Relaxed structures from a DFT study of F on O's site in amorphous Ga-Zn oxide (Ga:Zn = 2:1)

They can include metastable forms and reference structures, such as a clean host or a free molecule. Learned potentials proposed many of the starting structures, and made any amorphous part.

A periodic cell (FGa48O95Zn24, charge +1), relaxed in r2SCAN:
168
Lattice="12.6909 0 0 0 12.6909 0 0 0 12.6909" pbc="T T T"
Ga 10.485 2 0.114
Ga 10.415 11.544 0.116
O 11.612 0.438 0.213
O 3.872 2.309 0.165
O 3.336 6.264 0.293
O 5.356 9.216 0.27
O 8.204 9.852 0.304
Ga 5.554 2.914 0.44
Ga 7.717 0.65 0.493
O 7.28 7.279 0.549
Ga 7.516 5.476 0.57
Zn 1.001 10.479 0.554
Ga 8.904 8.18 0.655
O 1.18 4.237 0.827
Ga 2.242 2.73 0.856
O 3.632 11.997 0.934
O 2.571 9.19 0.984
O 8.908 1.907 1.066
Ga 4.115 10.252 1.14
O 12.327 8.922 1.299
O 11.565 5.819 1.54
O 11.366 2.688 1.62
O 10.079 10.793 1.776
O 1.55 1.342 1.871
Ga 12.349 4.179 1.884
Ga 0.212 7.216 1.866
Zn 5.904 8.112 1.903
O 7.171 12.228 1.873
Ga 3.247 5.724 2.032
Ga 8.165 10.631 2.111
O 6.039 3.18 2.232
O 0.556 11.52 2.211
O 8.018 5.382 2.321
O 9.646 8.094 2.322
Ga 2.876 0.143 2.423
Ga 12.535 0.564 2.404
O 3.277 3.911 2.433
O 1.828 6.749 2.647
Ga 11.098 9.227 2.657
Zn 9.721 2.027 2.837
O 4.631 6.843 2.772
Zn 2.961 8.407 2.941
O 7.108 9.27 2.89
O 4.355 9.824 2.934
O 10.743 0.437 3.018
O 4.368 1.103 2.952
Zn 5.957 0.021 3.251
Ga 4.504 2.896 3.342
Ga 7.306 4.029 3.273
Zn 9.012 6.677 3.537
O 0.031 4.197 3.641
O 12.013 7.602 3.631
O 8.488 2.836 4.032
Ga 0.917 10.835 3.984
O 8.621 10.985 4.003
O 2.533 11.901 3.959
O 11.578 10.353 4.105
Ga 10.292 11.742 4.12
O 0.345 1.021 4.218
O 1.625 9.127 4.17
O 10.002 5.312 4.46
Zn 11.796 5.757 4.515
Zn 5.241 6.219 4.456
Ga 7.758 9.438 4.616
Zn 4.047 10.839 4.611
Ga 12.64 2.717 4.678
O 6.652 4.922 4.743
O 5.098 2.862 5.048
Ga 0.549 7.944 5.043
O 8.459 7.813 5.057
O 5.538 12.246 5.062
Ga 9.46 3.828 5.307
O 10.914 2.663 5.444
O 3.547 5.393 5.442
Zn 1.604 0.37 5.627
O 0.654 6.191 5.606
O 1.18 3.17 5.935
O 0.817 11.219 5.87
O 10.442 12.279 5.904
Zn 4.786 1.253 6.037
Ga 1.875 4.885 5.951
O 5.41 7.208 6.144
O 6.675 9.842 6.082
Ga 6.505 3.666 6.161
O 3.704 9.8 6.193
Zn 11.741 10.357 6.325
Ga 10.909 1.225 6.597
Ga 6.367 11.611 6.611
O 3.136 0.679 6.652
O 12.65 8.649 6.657
Ga 5.187 8.919 6.718
O 9.719 9.714 6.652
O 8.37 4.06 6.752
Ga 9.174 7.965 6.753
Ga 4.288 6.024 6.989
O 7.975 12.355 7.02
O 6.466 2.038 7.058
Zn 1.989 10.205 7.097
O 12.663 1.127 7.211
O 10.505 6.745 7.163
F 5.541 4.709 7.496
Ga 9.494 11.359 7.462
Ga 0.948 2.9 7.842
O 2.054 4.538 7.788
Ga 7.887 1.326 7.945
Zn 9.037 5.424 7.926
O 9.745 1.513 8.007
Ga 11.922 7.649 8.044
O 5.243 11.672 8.023
O 8.075 7.229 8.149
O 11.445 11.269 8.128
O 3.34 6.833 8.277
Zn 3.105 0.509 8.539
Ga 0.053 12.529 8.539
O 12.019 3.458 8.567
O 5.322 8.693 8.59
O 1.931 9.211 8.735
O 1.672 11.767 8.817
O 1.957 1.986 9.041
O 0.264 6.493 9.032
Ga 1.976 5.862 9.057
Ga 6.651 7.586 9.259
Ga 3.541 8.523 9.287
O 9.07 11.039 9.27
Zn 10.994 2.091 9.458
Zn 11.758 5.055 9.537
O 11.039 8.448 9.498
O 7.371 0.825 9.642
O 9.818 5.513 9.733
O 7.659 3.747 9.765
Zn 10.839 10.367 9.769
Ga 5.011 11.343 9.779
O 12.035 0.568 10.082
O 5.77 6.171 10.117
Zn 9.431 7.554 10.106
O 4.753 3.182 10.245
Ga 1.863 10.509 10.232
O 4.2 0.291 10.272
Ga 6.088 4.378 10.332
Zn 5.746 1.527 10.391
Zn 2.788 2.982 10.429
O 3.74 10.18 10.378
Ga 8.063 12.004 10.391
O 2.126 4.856 10.624
O 7.616 8.358 10.618
Ga 9.104 4.108 10.759
O 3.197 7.505 10.769
O 6.508 11.07 10.877
O 10.158 2.639 11.13
O 11.921 4.929 11.516
Zn 4.505 6.305 11.548
O 1.087 9.314 11.465
Ga 0.373 0.593 11.583
O 11.221 10.476 11.63
O 1.534 11.855 11.722
Zn 11.957 8.651 11.836
Ga 6.788 9.493 11.845
O 1.588 1.953 11.861
Zn 3.243 0.389 11.995
Ga 0.999 5.267 11.983
O 8.89 12.404 12.045
O 10.206 7.562 12.122
O 6.412 1.522 12.305
Ga 2.275 7.989 12.27
O 6.171 4.536 12.37
O 9.1 4.945 12.428
Ga 10.742 5.837 12.567
O 0.715 6.981 12.618

A periodic cell (FGa48O95Zn24, charge +1), relaxed in HSE06:
168
Lattice="12.6909 0 0 0 12.6909 0 0 0 12.6909" pbc="T T T"
Ga 10.489 1.995 0.104
Ga 10.41 11.551 0.101
O 11.602 0.436 0.183
O 3.879 2.314 0.186
O 3.324 6.247 0.29
O 5.366 9.229 0.274
O 8.203 9.848 0.306
Ga 5.559 2.916 0.447
Ga 7.718 0.643 0.488
Ga 7.526 5.477 0.577
O 7.289 7.275 0.561
Zn 1.029 10.492 0.556
Ga 8.904 8.182 0.661
O 1.176 4.212 0.814
Ga 2.243 2.716 0.853
O 3.62 11.99 0.937
O 2.58 9.191 0.981
O 8.918 1.885 1.054
Ga 4.12 10.251 1.143
O 12.332 8.925 1.303
O 11.584 5.815 1.537
O 11.355 2.699 1.6
O 10.079 10.799 1.761
O 1.554 1.335 1.878
Ga 12.353 4.17 1.875
Ga 0.218 7.219 1.868
Zn 5.91 8.119 1.905
O 7.182 12.232 1.875
Ga 3.252 5.727 2.03
Ga 8.172 10.635 2.107
O 6.04 3.18 2.237
O 0.567 11.515 2.227
O 8.016 5.378 2.325
O 9.652 8.102 2.323
Ga 2.887 0.143 2.428
Ga 12.561 0.549 2.444
O 3.282 3.922 2.442
O 1.831 6.749 2.639
Ga 11.099 9.236 2.651
Zn 9.735 2.026 2.818
O 4.63 6.845 2.774
Zn 2.965 8.405 2.943
O 7.117 9.28 2.888
O 4.357 9.826 2.93
O 10.769 0.439 3.029
O 4.372 1.104 2.954
Zn 5.972 0.04 3.256
Ga 4.504 2.898 3.34
Ga 7.307 4.026 3.274
Zn 9.015 6.678 3.543
O 0.018 4.177 3.631
O 12.019 7.605 3.621
O 8.502 2.842 4.016
Ga 0.931 10.825 3.992
O 8.636 10.982 3.994
O 2.54 11.899 3.959
O 11.581 10.354 4.096
Ga 10.3 11.742 4.12
O 0.366 1.033 4.231
O 1.626 9.118 4.178
O 10.005 5.312 4.467
Zn 11.803 5.752 4.481
Zn 5.221 6.209 4.467
Ga 7.766 9.443 4.609
Zn 4.059 10.84 4.61
Ga 12.636 2.719 4.692
O 6.639 4.911 4.736
O 5.098 2.859 5.042
Ga 0.54 7.941 5.04
O 8.453 7.821 5.057
O 5.55 12.246 5.063
Ga 9.46 3.826 5.3
O 10.909 2.658 5.445
O 3.538 5.391 5.464
Zn 1.616 0.361 5.634
O 0.654 6.189 5.586
O 1.166 3.181 5.944
O 0.822 11.211 5.87
O 10.441 12.28 5.901
Zn 4.79 1.253 6.037
Ga 1.865 4.889 5.957
O 5.387 7.208 6.147
O 6.673 9.84 6.067
Ga 6.504 3.665 6.157
O 3.719 9.799 6.191
Zn 11.741 10.354 6.328
Ga 10.903 1.222 6.597
O 12.629 8.637 6.646
Ga 6.374 11.604 6.605
O 3.143 0.681 6.663
O 8.367 4.064 6.736
Ga 5.196 8.918 6.722
O 9.708 9.714 6.651
Ga 9.155 7.97 6.755
O 6.475 2.038 7.049
Ga 4.281 6.026 7.003
O 7.977 12.352 7.011
Zn 2.011 10.206 7.094
O 12.65 1.127 7.218
O 10.48 6.747 7.157
F 5.534 4.707 7.489
Ga 9.492 11.357 7.456
Ga 0.932 2.909 7.847
O 2.031 4.546 7.788
Ga 7.883 1.315 7.939
Zn 9.027 5.433 7.919
O 9.737 1.511 7.999
Ga 11.895 7.642 8.03
O 5.266 11.642 8.021
O 8.053 7.23 8.14
O 11.436 11.271 8.123
O 3.336 6.822 8.298
Ga 0.041 12.524 8.535
Zn 3.079 0.52 8.55
O 12.01 3.461 8.573
O 5.318 8.674 8.588
O 1.944 9.217 8.732
O 1.657 11.768 8.826
O 1.956 2.011 9.038
Ga 1.953 5.866 9.049
O 0.247 6.496 9.011
Ga 6.647 7.58 9.267
Ga 3.542 8.523 9.291
O 9.063 11.052 9.259
Zn 10.985 2.085 9.454
Zn 11.752 5.058 9.544
O 11.008 8.445 9.466
O 7.361 0.82 9.632
O 9.808 5.512 9.733
O 7.66 3.745 9.794
Zn 10.817 10.351 9.758
Ga 5.012 11.345 9.774
O 12.047 0.577 10.074
O 5.774 6.165 10.126
Zn 9.43 7.545 10.118
Ga 1.867 10.504 10.229
O 4.204 0.288 10.269
O 4.76 3.192 10.269
Zn 5.745 1.529 10.405
Zn 2.792 3.004 10.421
Ga 6.097 4.38 10.354
O 3.741 10.187 10.366
Ga 8.054 12.004 10.382
O 2.114 4.874 10.621
O 7.608 8.351 10.625
Ga 9.109 4.114 10.769
O 3.209 7.53 10.785
O 6.509 11.062 10.866
O 10.169 2.654 11.131
O 11.929 4.951 11.519
Zn 4.487 6.301 11.539
O 1.088 9.315 11.464
Ga 0.373 0.584 11.578
O 11.204 10.477 11.619
O 1.526 11.846 11.72
Ga 6.793 9.497 11.845
O 1.613 1.921 11.863
Zn 11.956 8.677 11.88
Zn 3.235 0.388 11.993
Ga 1.005 5.276 11.994
O 8.876 12.393 12.035
O 10.21 7.564 12.135
O 6.414 1.524 12.316
Ga 2.27 7.997 12.272
O 6.186 4.532 12.384
O 9.108 4.958 12.432
Ga 10.749 5.843 12.573
O 0.721 6.986 12.627

A periodic cell (FGa48O95Zn24, charge -1), relaxed in r2SCAN:
168
Lattice="12.6909 0 0 0 12.6909 0 0 0 12.6909" pbc="T T T"
Ga 10.57 2.023 0.056
O 5.923 4.659 0.051
Ga 10.201 11.485 0.192
O 11.456 0.307 0.286
O 3.321 6.307 0.271
O 5.433 9.33 0.334
Ga 1.744 2.521 0.368
O 8.237 9.941 0.389
Ga 7.539 0.913 0.632
Ga 7.443 5.475 0.628
Zn 1.046 10.452 0.598
Ga 5.189 3.037 0.69
O 7.289 7.306 0.667
Ga 8.884 8.235 0.756
O 1.288 4.263 0.852
O 8.96 2.008 0.989
O 2.629 9.214 1.011
O 3.659 12.052 0.992
Ga 4.158 10.307 1.212
O 12.331 8.914 1.349
O 11.615 5.806 1.54
O 11.397 2.684 1.618
O 1.396 1.262 1.673
Ga 12.408 4.165 1.868
Ga 0.258 7.207 1.865
O 10.024 10.799 1.921
O 4.037 3.994 2.023
Ga 3.337 5.714 1.984
Zn 5.907 8.16 1.985
O 7.137 12.432 2.031
O 6.367 2.57 2.165
Ga 8.061 10.804 2.23
O 0.555 11.473 2.232
Ga 12.448 0.503 2.336
O 8.043 5.25 2.349
Ga 2.761 0.214 2.418
O 9.677 8.029 2.392
O 1.864 6.686 2.621
Ga 11.096 9.189 2.719
Zn 9.712 2.049 2.768
O 4.602 6.907 2.841
O 7.16 9.302 2.919
O 3.998 1.407 2.987
Zn 3.019 8.36 2.96
O 4.405 9.789 2.963
O 10.727 0.461 3.092
Ga 7.245 3.824 3.168
Zn 5.925 0.811 3.357
Zn 8.992 6.565 3.549
O 0.1 4.129 3.629
Ga 4.144 3.124 3.678
O 12.083 7.565 3.663
O 2.564 11.884 3.942
Ga 0.964 10.81 3.998
O 0.419 0.98 4.144
O 8.541 2.81 4.054
O 8.595 11.01 4.131
Ga 10.281 11.73 4.147
O 1.665 9.099 4.165
O 11.581 10.334 4.156
O 3.359 4.619 4.527
O 10.121 5.304 4.47
Zn 11.93 5.708 4.524
Zn 5.012 5.989 4.51
O 6.528 4.786 4.584
Ga 7.812 9.389 4.644
Zn 4.167 10.887 4.564
Ga 12.637 2.642 4.66
O 5.491 2.423 4.779
O 5.567 12.275 5.021
O 8.451 7.734 5.077
Ga 0.644 7.881 5.055
Ga 9.493 3.839 5.281
O 10.939 2.652 5.469
Zn 1.663 0.345 5.607
O 0.882 6.123 5.553
Ga 2.038 4.706 5.814
O 0.861 11.194 5.886
O 10.461 12.266 5.947
O 1.144 3.074 5.955
Ga 6.534 3.533 6.008
O 6.623 9.741 6.05
O 3.739 9.794 6.148
Zn 4.857 1.163 6.176
O 5.144 6.998 6.157
Zn 11.753 10.274 6.289
Ga 6.388 11.541 6.528
Ga 10.906 1.227 6.629
O 8.311 4.122 6.646
O 3.103 0.852 6.703
F 4.849 4.248 6.67
O 0.017 8.592 6.657
Ga 5.136 8.767 6.654
O 9.664 9.671 6.657
Ga 9.176 7.894 6.778
O 6.465 2.051 7.144
Zn 2.034 10.125 7.077
O 7.968 12.308 7.054
O 10.527 6.726 7.188
O 12.658 1.088 7.265
Ga 9.509 11.324 7.479
O 2.152 4.481 7.676
Ga 4.928 5.92 7.671
Ga 0.982 2.879 7.874
O 5.269 11.742 7.943
Ga 7.886 1.286 7.978
O 9.733 1.543 8.012
Zn 8.864 5.336 8.062
Ga 11.915 7.633 8.061
O 11.464 11.105 8.099
O 8.071 7.228 8.181
O 3.384 6.813 8.295
O 5.372 8.625 8.544
Ga 0.003 12.415 8.503
Zn 3.056 0.587 8.595
O 12.052 3.434 8.598
O 2.003 9.205 8.764
O 1.674 11.795 8.829
Ga 1.983 5.821 8.916
O 0.276 6.441 8.968
O 1.991 2.087 9.194
Ga 3.612 8.493 9.324
O 9.125 11.191 9.324
Ga 6.055 4.705 9.439
Ga 6.75 7.69 9.399
Zn 11.03 2.069 9.496
O 7.735 3.934 9.497
Zn 11.768 5.025 9.582
O 11.103 8.455 9.552
O 7.385 0.931 9.712
Ga 5.065 11.448 9.706
O 9.856 5.565 9.781
Zn 10.816 10.375 9.842
O 11.857 0.36 10.029
O 4.94 3.432 10.128
O 4.286 0.398 10.22
Zn 9.506 7.558 10.211
Ga 1.935 10.538 10.223
Zn 3.056 3.174 10.341
O 3.801 10.285 10.325
Zn 5.81 1.765 10.483
O 6.209 6.284 10.489
Ga 8.072 12.109 10.468
O 2.104 4.916 10.565
O 7.764 8.58 10.642
Ga 9.022 4.159 10.747
O 6.514 11.136 10.848
O 3.565 7.617 10.904
O 10.092 2.676 11.091
O 1.164 9.39 11.5
Ga 0.146 0.433 11.571
O 11.938 5.015 11.555
O 11.139 10.456 11.726
O 1.588 11.993 11.72
Zn 4.779 6.179 11.764
O 0.426 2.198 11.855
Zn 12.012 8.669 11.896
Ga 6.838 9.62 11.888
Zn 3.415 0.288 11.963
Ga 1.036 5.325 11.987
O 10.199 7.592 12.212
O 8.73 12.476 12.17
Ga 2.429 7.983 12.285
O 6.101 1.614 12.424
O 3.452 2.34 12.395
O 9.029 4.987 12.415
Ga 10.697 5.841 12.603
O 0.772 7.06 12.59

A periodic cell (FGa48O95Zn24, charge -1), relaxed in HSE06:
168
Lattice="12.6909 0 0 0 12.6909 0 0 0 12.6909" pbc="T T T"
Ga 10.533 2.013 0.053
O 5.928 4.661 0.067
Ga 10.21 11.495 0.178
O 11.447 0.322 0.255
O 3.334 6.328 0.28
O 5.439 9.338 0.332
Ga 1.77 2.521 0.391
O 8.233 9.933 0.389
Ga 7.535 0.887 0.622
Ga 7.446 5.474 0.637
Zn 1.09 10.491 0.58
Ga 5.192 3.041 0.695
O 7.296 7.302 0.677
O 1.282 4.258 0.846
Ga 8.882 8.235 0.763
O 8.942 1.984 0.994
O 2.636 9.223 1.003
O 3.655 12.046 1.003
Ga 4.165 10.305 1.213
O 12.339 8.911 1.352
O 11.627 5.803 1.533
O 11.374 2.7 1.585
O 1.399 1.261 1.689
Ga 12.403 4.156 1.854
Ga 0.265 7.205 1.861
O 10.025 10.803 1.899
O 4.03 4.005 2.031
Ga 3.349 5.728 1.984
Zn 5.911 8.168 1.986
O 7.138 12.424 2.027
O 6.345 2.586 2.183
Ga 8.07 10.804 2.222
O 0.56 11.468 2.241
Ga 2.772 0.217 2.428
Ga 12.473 0.49 2.369
O 8.04 5.25 2.354
O 9.681 8.04 2.392
O 1.87 6.688 2.612
Ga 11.101 9.194 2.708
Zn 9.722 2.042 2.761
O 4.605 6.911 2.851
O 7.164 9.313 2.917
O 3.993 1.409 3.009
Zn 3.02 8.362 2.96
O 4.407 9.788 2.957
O 10.746 0.456 3.091
Ga 7.247 3.826 3.174
Zn 5.927 0.821 3.364
O 0.08 4.104 3.614
Zn 8.999 6.567 3.556
Ga 4.158 3.131 3.678
O 12.089 7.562 3.65
O 2.565 11.877 3.94
O 8.551 2.817 4.042
Ga 0.973 10.798 4
O 11.583 10.332 4.145
O 8.613 11.003 4.117
Ga 10.29 11.727 4.147
O 0.427 0.984 4.157
O 1.665 9.089 4.175
O 3.366 4.606 4.547
O 10.121 5.303 4.48
Zn 11.934 5.699 4.489
Zn 5.009 5.984 4.52
O 6.522 4.776 4.586
Ga 7.813 9.395 4.636
Zn 4.178 10.886 4.56
Ga 12.633 2.639 4.672
O 5.492 2.425 4.784
Ga 0.634 7.872 5.048
O 5.577 12.27 5.027
O 8.447 7.746 5.074
Ga 9.494 3.836 5.279
O 10.934 2.642 5.468
O 0.881 6.117 5.529
Zn 1.671 0.331 5.609
Ga 2.033 4.706 5.813
O 0.866 11.18 5.883
O 10.459 12.264 5.941
O 1.133 3.081 5.962
Ga 6.538 3.528 6.012
O 6.625 9.739 6.041
O 3.759 9.789 6.142
Zn 4.862 1.161 6.174
O 5.13 6.997 6.166
Zn 11.755 10.271 6.294
Ga 6.391 11.533 6.531
Ga 10.902 1.22 6.629
O 8.312 4.114 6.638
O 12.683 8.573 6.643
O 3.112 0.829 6.705
F 4.869 4.247 6.691
Ga 5.148 8.762 6.656
O 9.662 9.668 6.663
Ga 9.156 7.899 6.777
O 7.971 12.296 7.05
O 6.478 2.039 7.133
Zn 2.057 10.115 7.059
O 10.493 6.72 7.189
O 12.646 1.088 7.27
Ga 9.509 11.318 7.476
O 2.132 4.496 7.671
Ga 4.917 5.931 7.683
Ga 0.97 2.893 7.876
Ga 7.884 1.268 7.973
O 9.727 1.534 8.004
Ga 11.884 7.622 8.045
O 5.289 11.723 7.952
Zn 8.849 5.347 8.059
O 11.458 11.117 8.096
O 8.037 7.224 8.157
O 3.369 6.816 8.301
O 5.367 8.611 8.543
Ga 12.685 12.421 8.509
Zn 3.039 0.589 8.6
O 12.045 3.434 8.605
O 2.019 9.219 8.753
Ga 1.964 5.831 8.91
O 0.258 6.443 8.948
O 1.657 11.806 8.86
O 2.002 2.109 9.171
Ga 3.612 8.49 9.325
O 9.123 11.198 9.318
Ga 6.748 7.684 9.398
Zn 11.014 2.066 9.493
O 7.732 3.958 9.505
Ga 6.049 4.711 9.453
O 11.07 8.455 9.514
Zn 11.759 5.031 9.582
O 7.383 0.928 9.707
Ga 5.064 11.447 9.709
O 9.849 5.571 9.787
Zn 10.804 10.361 9.83
O 11.867 0.375 10.032
O 4.939 3.432 10.134
O 4.285 0.39 10.225
Zn 9.51 7.558 10.231
Ga 1.938 10.529 10.217
Zn 3.051 3.199 10.326
O 3.801 10.286 10.319
Zn 5.805 1.761 10.494
O 6.207 6.29 10.495
Ga 8.067 12.106 10.458
O 2.09 4.934 10.562
O 7.756 8.573 10.64
Ga 9.019 4.171 10.75
O 6.517 11.128 10.841
O 3.56 7.627 10.907
O 10.086 2.688 11.094
O 1.169 9.389 11.494
Ga 0.155 0.449 11.57
O 11.933 5.023 11.556
O 11.127 10.455 11.715
O 1.58 11.989 11.742
O 0.509 2.192 11.837
Zn 4.784 6.196 11.77
Zn 12.017 8.694 11.948
Ga 6.843 9.62 11.887
Zn 3.414 0.292 11.972
Ga 1.025 5.322 11.988
O 10.201 7.591 12.225
O 8.724 12.465 12.161
Ga 2.428 7.985 12.287
O 6.113 1.619 12.432
O 3.477 2.334 12.432
O 9.028 4.994 12.418
Ga 10.696 5.842 12.607
O 0.781 7.056 12.594

A periodic cell (Ga48O96Zn24), relaxed in r2SCAN:
168
Lattice="12.6909 0 0 0 12.6909 0 0 0 12.6909" pbc="T T T"
Ga 10.549 2.003 0.111
O 3.134 6.052 0.075
O 11.486 0.328 0.247
Ga 10.26 11.481 0.16
O 8.257 9.901 0.313
Ga 1.816 2.535 0.415
O 5.465 9.37 0.371
Ga 7.587 0.85 0.578
Ga 7.455 5.448 0.625
O 7.315 7.279 0.597
Zn 1.07 10.496 0.622
Ga 5.206 3.063 0.695
Ga 8.911 8.208 0.711
O 1.296 4.246 0.904
O 8.949 1.982 1.035
O 2.652 9.239 1.04
O 3.697 12.08 1.023
Ga 4.194 10.329 1.258
O 12.343 8.941 1.356
O 11.437 2.652 1.649
O 11.641 5.801 1.558
O 1.439 1.278 1.706
Ga 12.423 4.157 1.909
Ga 3.3 5.686 1.871
Ga 0.266 7.224 1.864
Zn 5.947 8.121 1.895
O 10.024 10.804 1.882
O 4.003 3.978 1.993
O 7.134 12.402 1.978
Ga 8.067 10.77 2.158
O 0.529 11.504 2.248
O 6.263 2.636 2.299
Ga 2.812 0.25 2.445
Ga 12.488 0.558 2.401
O 7.967 5.247 2.365
O 9.674 8.016 2.361
O 1.892 6.696 2.573
O 4.607 6.883 2.67
Ga 11.083 9.18 2.708
Zn 9.697 2.025 2.813
O 7.156 9.283 2.854
Zn 3.046 8.361 2.956
O 4.409 9.807 3.009
O 10.757 0.465 3.123
O 4.039 1.395 3.129
Zn 5.952 0.757 3.301
Ga 7.209 3.858 3.292
Zn 8.943 6.567 3.527
O 12.072 7.588 3.641
Ga 4.229 3.16 3.667
O 0.137 4.146 3.679
O 2.553 11.884 3.929
Ga 0.954 10.802 3.985
O 8.525 2.803 4.078
O 1.668 9.101 4.137
O 11.563 10.32 4.145
O 8.571 11.005 4.075
Ga 10.261 11.707 4.12
O 0.475 1.054 4.19
O 10.093 5.28 4.401
Zn 5.069 6.057 4.373
O 3.431 4.669 4.513
Zn 11.875 5.748 4.504
Ga 7.754 9.405 4.591
Zn 4.172 10.943 4.574
Ga 12.652 2.682 4.746
O 6.603 4.934 4.697
O 5.438 2.69 4.984
O 8.393 7.75 5.031
Ga 0.621 7.925 5.036
O 5.59 12.354 5
Ga 9.504 3.832 5.275
O 10.935 2.633 5.486
O 0.823 6.168 5.517
Zn 1.743 0.288 5.556
Ga 2.005 4.785 5.652
O 0.845 11.193 5.875
O 10.433 12.228 5.931
O 4.765 7.114 5.998
O 6.557 9.766 5.989
O 1.052 3.259 6.116
Zn 4.892 1.259 6.175
Ga 6.561 3.734 6.223
O 3.7 9.925 6.178
Zn 11.733 10.279 6.267
Ga 6.363 11.571 6.512
Ga 10.833 1.186 6.609
Ga 5.057 8.834 6.637
O 9.653 9.665 6.623
O 3.128 0.867 6.661
O 8.435 4.103 6.712
Ga 9.135 7.909 6.716
O 0.01 8.603 6.652
O 10.5 6.71 7.074
Zn 2.016 10.165 7.135
O 7.95 12.294 7.067
O 12.6 1.045 7.25
O 6.479 2.101 7.207
Ga 4.314 5.925 7.326
O 2.736 4.906 7.359
Ga 9.477 11.294 7.477
O 5.742 4.815 7.557
Ga 0.773 2.665 7.877
O 5.251 11.801 7.932
Ga 7.857 1.269 8.017
O 9.716 1.453 8.04
Zn 9.105 5.404 7.954
Ga 11.889 7.578 7.987
O 8.082 7.199 8.112
O 11.449 11.074 8.094
Zn 3.103 0.604 8.55
O 5.388 8.698 8.496
Ga 12.672 12.366 8.502
O 11.968 3.386 8.636
O 3.485 6.876 8.658
O 0.259 6.291 8.751
O 2.057 9.221 8.822
O 1.682 11.824 8.813
Ga 1.994 5.833 8.862
O 2.059 2.185 9.032
Ga 6.708 7.619 9.262
O 9.121 11.087 9.318
Ga 6.116 4.43 9.358
Zn 10.933 2.001 9.525
O 11.079 8.365 9.478
Ga 3.701 8.596 9.456
O 7.745 3.68 9.62
O 7.354 0.83 9.731
Zn 11.831 4.967 9.678
Ga 5.104 11.495 9.698
O 9.866 5.515 9.771
Zn 10.825 10.273 9.811
O 11.895 0.364 10.027
O 4.883 3.344 10.093
O 5.98 6.128 10.081
O 4.275 0.417 10.227
Zn 9.483 7.515 10.206
Ga 1.95 10.589 10.238
Zn 3.001 3.142 10.383
O 3.821 10.372 10.352
Zn 5.824 1.73 10.53
O 2.054 4.89 10.464
Ga 8.092 12.026 10.46
O 7.672 8.404 10.621
Ga 9.041 4.13 10.765
O 6.531 11.068 10.828
O 3.806 7.812 11.117
O 10.152 2.685 11.152
O 1.195 9.416 11.506
Ga 0.187 0.466 11.567
O 12.064 5.053 11.592
Zn 4.715 6.07 11.595
O 11.165 10.432 11.688
O 1.608 11.991 11.733
O 0.656 2.193 11.764
Ga 6.824 9.533 11.851
Zn 3.425 0.281 11.977
Zn 12.043 8.67 11.959
Ga 1.221 5.379 12.052
O 8.774 12.46 12.142
O 10.234 7.571 12.183
Ga 2.429 8.066 12.282
O 3.517 2.344 12.422
O 9.067 4.982 12.427
O 6.159 1.653 12.464
Ga 10.759 5.825 12.597
O 0.781 7.122 12.589
O 5.914 4.692 12.686
